Relaxed structures: amorphous Ga17Ge15Te68

A learned potential made each cell by melting and quenching, and DFT then relaxed it at 0 K.

A cell of the glass, with its volume free (Ga16Ge15Te66), relaxed in r2SCAN+rVV10:
97
Lattice="14.8926 0 0 0 14.8926 0 0 0 14.8926" pbc="T T T"
Te 11.416 2.064 0.046
Ge 13.496 8.547 0.029
Te 10.838 9.093 0.126
Ge 9.602 0.192 0.493
Te 1.817 6.459 0.464
Te 1.21 11.885 0.555
Te 12.043 11.976 0.637
Ga 1.609 3.805 0.745
Te 7.802 10.801 0.712
Te 3.987 2.891 1.085
Te 7.524 1.524 1.21
Te 5.916 6.787 1.256
Te 0.411 0.395 1.635
Te 4.536 12.499 1.785
Te 14.648 8.005 2.337
Te 10.178 13.343 2.334
Te 14.804 2.999 2.553
Te 3.68 10.087 2.84
Te 9.897 6.221 3.172
Ga 7.528 7.468 3.174
Te 8.064 10.104 3.407
Ge 13.601 13.877 3.424
Te 12.433 9.326 3.737
Ga 7.789 1.314 3.775
Te 10.42 1.983 3.993
Te 6.566 3.726 4.044
Te 2.475 6.066 4.239
Ga 5.598 9.84 4.585
Te 0.765 12.366 4.599
Ga 9.098 4.194 4.674
Te 2.716 1.538 4.754
Te 13.127 5.238 4.861
Te 6.708 14.348 5.132
Ge 11.306 7.325 5.291
Te 6.061 7.319 5.374
Te 13.892 0.9 5.486
Ga 2.969 3.929 5.761
Ge 0.512 6.227 5.921
Ge 13.505 10.488 5.946
Ga 4.865 1.049 6.091
Ge 11.349 1.243 6.499
Te 8.449 8.618 6.641
Te 5.506 3.665 6.74
Ge 0.296 13.839 6.681
Te 5.293 11.268 6.842
Ge 11.891 3.727 6.897
Te 2.647 10.003 6.976
Te 10.73 12.73 6.989
Te 9.471 4.698 7.177
Te 14.865 8.457 7.17
Te 11.036 10.016 7.501
Te 1.476 4.746 7.796
Ga 6.56 9.381 8.32
Te 7.748 1.229 8.421
Ge 1.808 14.69 8.471
Te 4.348 0.246 8.582
Te 13.808 12.572 8.656
Te 13.024 4.638 9.105
Te 11.275 6.825 9.128
Te 5.01 7.394 9.134
Te 0.192 1.727 9.237
Ge 3.32 9.323 9.454
Ge 10.096 13.328 9.525
Te 7.475 13.564 9.541
Te 4.157 3.21 9.787
Te 11 0.852 9.933
Te 1.405 12.638 10.092
Ga 13.398 14.855 10.135
Ga 6.666 2.62 10.32
Te 7.302 10.528 10.6
Te 7.978 4.938 10.666
Te 1.082 9.203 10.824
Te 11.092 11.371 10.967
Te 0.499 6.52 11.244
Ge 4.721 10.666 11.166
Te 11.658 7.885 11.614
Te 10.012 3.508 11.994
Te 4.246 13.08 12.115
Te 4.144 4.965 12.156
Te 2.333 0.941 12.549
Te 7.966 8.014 12.592
Te 13.759 14.014 12.636
Te 6.607 1.774 12.789
Ga 11.15 5.663 12.903
Ge 6.727 4.617 13.139
Ga 11.348 12.938 13.072
Te 8.984 13.901 13.2
Te 0.443 2.897 13.271
Ga 4.148 2.572 13.43
Te 4.075 9.308 13.422
Te 14.297 10.714 13.697
Ge 14.681 6.734 13.756
Ga 3.552 11.799 14.312
Ga 13.754 1.05 14.434
Te 13.003 4.916 14.569
Te 9.247 6.501 14.558
Ga 6.421 8.804 14.592

A cell of the glass, with its volume free (Ga18Ge15Te70), relaxed in r2SCAN+rVV10:
103
Lattice="15.1094 0 0 0 15.1094 0 0 0 15.1094" pbc="T T T"
Te 14.545 6.074 0.044
Te 0.483 13.068 0.093
Te 3.473 0.55 0.371
Ga 6.059 11.748 0.406
Te 8.048 9.905 0.558
Ga 10.271 0.895 0.684
Te 6.302 2.968 0.816
Te 3.163 4.417 1.315
Te 4.709 8.695 1.338
Te 1.106 10.522 1.595
Te 11.641 2.773 1.817
Te 12.381 9.025 1.82
Ge 11.482 11.484 1.777
Ga 1.559 14.736 1.89
Ge 5.595 0.259 2.043
Te 8.844 14.368 2.151
Te 0.198 1.967 2.473
Ga 3.459 6.718 2.498
Te 8.715 6.898 2.714
Ga 3.575 10.527 2.84
Te 5.361 12.471 2.81
Te 13.068 13.369 2.771
Ge 7.099 4.573 2.883
Te 0.991 7.527 3.156
Ga 2.448 3.148 3.484
Ge 10.503 8.728 3.609
Te 9.55 11.277 3.584
Ge 15.1 11.959 3.596
Te 4.114 1.122 4.171
Ge 11.698 2.07 4.291
Te 1.807 13.67 4.271
Te 13.416 5.393 4.419
Te 5.1 5.762 4.382
Te 8.116 2.867 4.634
Te 10.126 15.027 4.798
Te 14.214 1.315 4.979
Ga 7.322 7.103 4.96
Ge 11.533 12.613 5.304
Ge 1.154 8.86 5.4
Te 3.457 9.988 5.392
Te 14.133 10.414 5.395
Te 11.076 4.39 5.459
Ga 6.14 1.639 5.792
Te 2.111 4.319 5.777
Te 7.117 9.461 5.929
Te 11.328 8.001 5.972
Ga 14.704 3.842 6.057
Te 7.014 14.408 6.55
Te 7.919 5.425 6.904
Ge 9.429 9.33 7.132
Te 9.572 11.915 7.342
Te 0.688 7.598 7.619
Te 4.51 13.775 7.579
Te 12.728 14.342 7.66
Te 5.258 2.971 7.89
Te 1.308 0.923 7.963
Te 1.445 12.036 8.056
Te 9.77 1.942 8.368
Te 13.779 3.218 8.417
Ga 0.202 9.843 8.847
Te 5.184 10.91 8.863
Ga 15.012 14.026 8.856
Te 12.099 5.331 9.11
Ge 7.683 6.872 9.072
Ga 11.443 12.59 9.062
Ga 4.776 0.733 9.243
Ga 7.481 2.658 9.36
Te 9.812 8.288 9.515
Te 12.799 10.374 9.667
Te 3.702 6.198 10.137
Te 5.725 8.346 10.188
Ga 2.983 11.495 10.228
Te 2.482 1.463 10.485
Te 1.497 4.2 10.523
Te 10.649 1.076 10.832
Te 7.926 4.863 10.821
Te 9.837 13.543 10.901
Te 13.631 6.644 11.003
Te 6.642 0.794 11.068
Te 1.282 9.746 11.333
Te 14.588 13.98 11.456
Ga 14.251 11.405 11.652
Ga 5.477 5.172 11.825
Te 7.778 10.69 11.832
Te 3.895 12.983 12.221
Te 4.633 2.769 12.613
Te 13.417 2.751 12.633
Te 10.152 7.843 12.812
Ge 2.308 4.14 13.061
Ge 13.015 5.285 13.186
Ge 1.802 14.481 13.208
Ga 7.652 8.494 13.388
Te 1.629 6.663 13.652
Te 13.014 10.462 13.742
Ge 8.956 11.689 13.893
Te 6.051 6.52 13.989
Te 4.122 10.683 14.079
Te 0.582 2.457 14.163
Te 11.967 14.733 14.214
Te 10.62 5.567 14.269
Te 8.528 2.36 14.378
Ge 11.294 12.254 14.52
Te 7.476 13.796 14.521

A cell of the glass, with its volume free (Ga16Ge15Te66), relaxed in r2SCAN+rVV10:
97
Lattice="14.9436 0 0 0 14.9436 0 0 0 14.9436" pbc="T T T"
Te 9.132 9.815 0.131
Te 4.933 9.106 0.361
Te 0.524 0.217 0.684
Te 4.044 2.334 0.686
Te 6.118 5.18 0.735
Te 5.545 12.651 0.789
Ge 8.16 12.054 1.014
Te 10.052 6.561 1.283
Ge 14.435 10.844 1.261
Ga 2.663 8.437 1.55
Te 7.948 0.927 1.687
Te 13.986 6.361 2.235
Te 1.299 12.523 2.241
Ge 7.685 6.57 2.33
Te 11.407 2.81 2.504
Ga 6.059 14.327 2.799
Te 12.447 10.163 2.875
Ga 11.685 5.439 2.982
Te 2.964 6.213 2.952
Te 12.558 14.15 3.07
Te 6.793 8.857 3.232
Te 3.81 0.537 3.309
Te 0.846 2.711 3.279
Te 9.123 12.27 3.445
Te 2.71 10.29 3.504
Ga 13.545 1.571 3.653
Ge 0.724 6.707 4.157
Te 7.476 4.94 4.352
Te 6.635 12.753 4.792
Te 9.078 8.849 4.872
Ge 10.66 2.696 5.049
Ge 0.938 9.047 5.013
Ge 13.751 10.261 5.029
Te 3.648 13.597 5.47
Te 8.378 1.712 5.648
Te 11.398 5.273 5.62
Ge 12.396 13.966 5.646
Ga 1.475 3.087 5.75
Te 4.015 3.876 5.8
Ge 8.974 6.403 5.893
Te 14.649 12.574 6.222
Te 12.797 1.633 6.277
Te 0.353 5.475 6.461
Te 10.41 12.834 6.831
Te 12.351 9.182 6.896
Ge 2.912 6.115 7.309
Ga 3.371 0.278 7.486
Te 1.707 9.28 7.489
Ga 9.324 0.186 7.576
Te 0.988 1.337 7.594
Te 5.126 2.243 7.731
Ga 14.352 10.496 8.013
Te 5.865 9.397 8.109
Te 8.604 5.766 8.424
Te 8.464 10.299 8.397
Te 7.018 14.213 8.717
Te 10.767 1.555 9.212
Te 11.219 6.412 9.227
Te 3.527 13.274 9.273
Te 2.252 4.692 9.462
Te 14.313 13.914 9.769
Ga 7.998 12.202 10.174
Te 13.713 3.755 10.417
Te 14.159 11.218 10.481
Te 4.762 4.792 10.564
Ga 5.454 9.038 10.642
Te 6.883 1.088 10.854
Te 13.918 7.935 10.858
Te 10.271 9.412 10.861
Ge 1.841 14.067 10.978
Ga 9.52 0.624 11.28
Te 2.967 8.644 11.282
Ga 11.37 4.828 11.386
Te 9.997 12.992 11.653
Te 6.272 11.237 11.926
Te 2.227 1.551 11.969
Te 7.143 7.369 11.985
Te 13.132 0.01 12.11
Te 8.953 4.216 12.069
Ga 14.643 5.697 12.102
Ga 14.603 2.189 12.349
Ge 3.619 6.372 12.308
Ga 8.312 9.701 12.632
Te 12.141 8.654 12.883
Te 1.851 12.323 12.857
Te 5.88 14.444 13.347
Te 10.096 2.079 13.383
Te 1.746 5.179 13.604
Te 12.575 5.463 13.783
Ga 14.66 13.518 13.802
Ge 5.376 6.961 13.947
Ge 3.023 0.213 14.323
Ge 6.475 1.957 14.488
Te 12.775 11.975 14.579
Te 13.919 3 14.719
Te 9.192 14.143 14.723
Te 0.675 8.961 14.863

A cell of the glass, with its volume free (Ga18Ge15Te70), relaxed in r2SCAN+rVV10:
103
Lattice="15.1213 0 0 0 15.1213 0 0 0 15.1213" pbc="T T T"
Ge 8.437 1.007 0.549
Te 3.454 14.154 0.712
Ge 14.785 14.343 0.889
Ga 8.78 7.039 1.093
Te 5.092 6.224 1.345
Te 13.624 3.798 1.429
Te 6.154 1.616 1.591
Ga 11.281 9.58 1.567
Te 7.489 4.926 1.938
Te 5.777 12.589 1.92
Te 11.18 7.049 2.007
Te 2.669 9.553 1.971
Ga 0.852 4.77 2.122
Te 13.484 10.908 2.122
Te 7.162 8.865 2.171
Te 9.861 14.614 2.265
Te 13.949 1.451 2.879
Te 9.162 10.75 2.882
Te 2.49 3.086 3.215
Te 2.091 13.647 3.175
Ga 3.771 11.496 3.322
Te 0.08 6.909 3.421
Ga 5.964 14.768 3.357
Ga 11.439 1.34 3.586
Te 10.254 3.648 3.627
Ge 2.281 8.056 4.084
Te 12.429 13.074 4.094
Te 4.255 6.52 4.785
Ga 13.506 10.754 4.769
Te 8.199 14.962 4.771
Ga 8.391 2.587 5.091
Te 4.02 14.971 5.095
Te 5.939 3.454 5.244
Ge 9.657 9.633 5.209
Te 13.784 4.045 5.324
Ge 1.178 3.012 5.455
Te 7.973 7.603 5.561
Te 12.093 8.727 5.622
Te 4.52 10.83 5.705
Te 11.511 0.199 5.979
Ge 2.249 9.576 6.024
Te 0.523 11.538 5.984
Te 0.609 0.597 6.225
Ge 10.217 6.236 6.633
Ga 13.458 1.758 6.787
Te 8.877 11.369 6.964
Te 6.138 14.928 7.173
Te 13.879 6.025 7.27
Ga 3.501 6.214 7.255
Te 9.237 3.587 7.46
Te 2.296 3.794 7.741
Ge 6.634 3.76 7.705
Ga 7.974 9.084 7.885
Te 2.065 8.158 8.193
Ge 11.437 9.919 8.471
Te 5.74 5.936 8.734
Te 12.984 12.993 8.795
Ga 14.945 4.288 8.904
Te 1.764 14.166 8.928
Te 9.867 7.616 8.997
Te 13.1 2.466 9.202
Te 5.788 9.271 9.22
Te 9.266 14.559 9.163
Te 5.808 1.614 9.33
Te 5.343 11.993 9.311
Te 13.642 8.819 9.696
Te 1.858 11.529 9.84
Ge 14.388 11.241 10.183
Ge 11.048 13.245 10.578
Ga 8.07 1.043 10.825
Te 0.436 0.495 10.898
Te 10.237 10.759 10.945
Te 0.642 5.681 11.005
Te 9.239 3.424 11.141
Te 4.146 4.277 11.659
Ge 5.027 11.925 11.88
Te 4.034 7.223 12.016
Te 11.293 6.404 12.157
Ga 13.585 5.342 12.465
Te 3.211 10.14 12.616
Te 4.477 14.413 12.592
Te 13.674 12.015 12.684
Ge 10.915 14.774 12.717
Ge 10.988 2.172 12.766
Te 13.497 2.749 12.845
Ge 1.662 3.785 12.808
Ga 11.732 8.909 12.818
Ga 1.836 14.686 12.837
Te 7.148 10.956 13.042
Te 8.25 14.758 13.25
Ga 7.904 4.247 13.399
Te 8.118 6.906 13.552
Te 14.178 9.265 13.748
Te 5.58 3.074 13.784
Ga 5.58 7.266 14.116
Te 0.925 12.519 14.108
Te 10.217 10.224 14.449
Te 14.246 6.494 14.75
Te 5.243 9.847 14.807
Te 1.824 5.754 14.874
Te 1.409 1.109 15.003
Te 9.816 3.201 14.994
Te 12.128 14.316 14.994

A cell of the glass, with its volume free (Ga16Ge15Te66), relaxed in r2SCAN+rVV10:
97
Lattice="14.7587 0 0 0 14.7587 0 0 0 14.7587" pbc="T T T"
Te 0.918 13.504 0.407
Te 11.176 8.219 0.499
Te 2.804 2.557 0.983
Ga 0.491 1.21 1.082
Te 11.916 3.953 1.104
Te 7.138 12.158 1.117
Te 5.343 8.965 1.621
Te 2.672 9.906 1.839
Te 10.827 0.123 2.019
Ga 8.305 14.316 2.125
Te 6.855 1.948 2.157
Te 14.545 6.45 2.203
Te 14.197 10.819 2.195
Te 9.159 4.875 2.266
Te 9.04 7.754 2.371
Te 3.863 13.475 2.412
Ga 12.947 8.558 2.474
Ge 4.283 1.316 2.747
Te 3.751 5.877 2.676
Te 8.776 10.725 3.055
Ge 1.625 3.811 3.221
Ga 1.849 7.712 3.157
Te 14.151 1.647 3.435
Ga 6.517 9.553 3.881
Ga 7.902 1.829 4.622
Te 1.77 12.711 4.784
Te 8.025 13.881 4.781
Te 11.895 8.809 4.877
Ge 13.796 11.075 4.919
Ge 5.382 13.39 4.946
Ga 1.086 0.499 5.03
Te 3.235 2.247 4.982
Te 10.537 2.242 5.04
Te 7.225 7.342 5.146
Te 12.141 13.259 5.148
Te 11.07 4.977 5.282
Te 4.851 5.735 5.29
Ge 13.878 6.929 5.48
Te 1.451 8.622 5.585
Te 5.261 10.875 5.803
Te 1.029 4.436 6.475
Te 6.634 2.682 6.664
Ga 2.649 6.534 6.686
Te 9.398 11.432 7.38
Ga 2.378 13.198 7.362
Te 4.776 14.342 7.372
Ga 13.17 13.586 7.485
Ge 9.043 2.562 7.614
Te 9.513 5.461 7.613
Te 0.588 0.415 7.671
Ge 9.224 8.592 7.856
Te 13.168 7.184 8.104
Te 13.409 10.976 8.058
Ge 6.674 11.539 8.188
Te 9.294 14.596 8.213
Te 12.608 2.915 8.582
Ge 14.313 4.936 8.625
Te 3.854 3.235 8.988
Te 3.25 7.46 8.975
Te 6.764 8.847 9.081
Te 2.684 11.491 9.277
Te 11.671 14.415 9.562
Ga 10.699 4.292 9.81
Ge 10.97 11.478 9.759
Ga 4.532 5.467 10.008
Ge 0.27 10.899 10.105
Te 7.251 5.791 10.185
Te 10.647 8.663 10.216
Te 8.305 3.137 10.401
Te 5.393 14.539 10.827
Te 0.64 4.871 10.959
Ge 8.346 9.571 11.09
Ga 4.026 1.987 11.227
Te 14.738 8.472 11.218
Te 8.506 12.175 11.429
Ge 13.479 3.028 11.633
Te 14.11 12.81 11.634
Te 1.5 1.41 11.681
Te 3.165 9.183 12.045
Te 11.684 5.196 12.051
Ge 4.008 13.059 12.476
Ge 1.589 13.813 12.647
Te 9.652 1.264 12.757
Te 4.57 5.821 12.768
Te 5.271 10.8 12.785
Te 5.436 3.211 13.07
Te 7.789 8.654 13.44
Ga 10.335 3.64 13.76
Te 14.286 9.372 13.787
Ga 8.71 11.104 13.88
Te 11.403 14.267 14.16
Ga 1.978 8.653 14.308
Te 14.257 3.197 14.411
Te 8.152 4.886 14.463
Te 2.174 6.036 14.535
Te 5.106 14.368 14.558
Te 11.146 11.08 14.704

A cell of the glass, with its volume free (Ga18Ge15Te70), relaxed in r2SCAN+rVV10:
103
Lattice="15.2989 0 0 0 15.2989 0 0 0 15.2989" pbc="T T T"
Te 4.722 2.92 0.139
Te 8.702 4.687 0.326
Ga 13.245 8.446 0.26
Te 6.741 10.223 0.287
Te 7.324 12.973 0.745
Te 12.46 14.913 1.002
Te 8.466 0.788 1.209
Te 13.951 1.926 1.234
Te 13.776 10.795 1.295
Te 2.841 11.535 1.363
Ge 6.758 6.026 1.512
Te 13.83 6.251 1.617
Ga 8.973 9.162 1.658
Ge 5.455 4.109 2.329
Te 1.165 7.524 2.367
Ga 0.768 10.107 2.419
Ge 4.954 10.308 2.382
Te 0.9 14.47 2.729
Te 4.876 14.637 2.902
Te 10.389 10.79 3.065
Ga 8.425 12.426 3.116
Te 1.917 2.007 3.233
Te 11.593 6.71 3.18
Te 7.884 7.468 3.318
Te 3.148 4.629 3.548
Te 3.891 8.159 3.501
Te 7.314 2.751 3.562
Ga 13.481 2.038 3.798
Ge 2.815 12.932 3.965
Te 6.435 11.111 4.41
Te 11.032 2.373 4.587
Ga 3.811 0.928 4.687
Te 12.624 13.226 4.704
Te 8.681 14.505 4.66
Te 14.569 4.152 4.845
Ge 12.043 4.761 4.923
Te 0.709 10.909 4.954
Ga 6.224 13.775 4.973
Te 14.621 15.08 5.014
Ga 2.555 9.204 5.624
Te 5.865 2.143 5.851
Te 13.347 9.232 5.894
Ge 3.392 5.087 6.2
Te 1.411 6.867 6.376
Te 10.752 8.274 6.488
Te 2.68 14.56 6.45
Te 5.779 5.884 6.712
Ga 12.702 11.596 6.834
Te 11.181 5.668 7.231
Te 4.31 10.196 7.272
Te 2.194 3.026 7.361
Te 5.214 13.959 7.386
Te 10.199 11.583 7.664
Te 10.203 14.331 7.721
Ga 5.191 7.92 8.197
Te 13.655 1.438 8.278
Te 7.673 8.743 8.294
Te 14.11 12.636 8.842
Ga 1.382 7.051 9.039
Te 5.514 2.279 9.102
Te 9.73 2.479 9.086
Ge 12.417 14.562 9.151
Te 0.328 9.384 9.395
Ge 1.491 3.395 9.839
Ga 7.694 1.132 9.941
Te 4.07 11.458 10.042
Te 1.897 14.712 10.135
Ge 0.095 1.397 10.187
Te 3.762 7.06 10.246
Te 15.196 5.348 10.441
Te 11.07 7.168 10.354
Te 7.423 13.901 10.435
Ge 8.522 7.784 10.498
Ga 2.623 9.438 10.738
Ga 4.053 0.927 10.764
Ga 9.291 3.91 11.227
Te 7.204 5.614 11.193
Te 12.018 10.56 11.418
Te 11.439 14.846 11.6
Te 3.215 3.242 11.822
Ge 14.91 10.209 12.118
Te 11.207 5.262 12.333
Te 7.886 9.601 12.318
Te 5.514 14.718 12.367
Te 14.355 1.668 12.513
Te 8.21 1.939 12.596
Ge 1.546 13.892 12.776
Ge 1.219 6.419 12.901
Te 3.696 12.181 12.888
Ge 12.317 12.746 12.851
Te 14.106 7.791 13.123
Te 2.269 9.653 13.322
Ga 10.28 10.103 13.372
Ga 1.332 2.429 13.575
Ge 7.948 6.814 13.668
Te 14.827 12.549 14.046
Te 2.591 0.275 14.513
Te 10.442 12.429 14.638
Te 10.583 0.847 14.677
Ga 7.234 2.608 14.937
Te 1.011 4.631 14.927
Te 5.501 7.2 14.875
Te 10.6 8.089 15.085
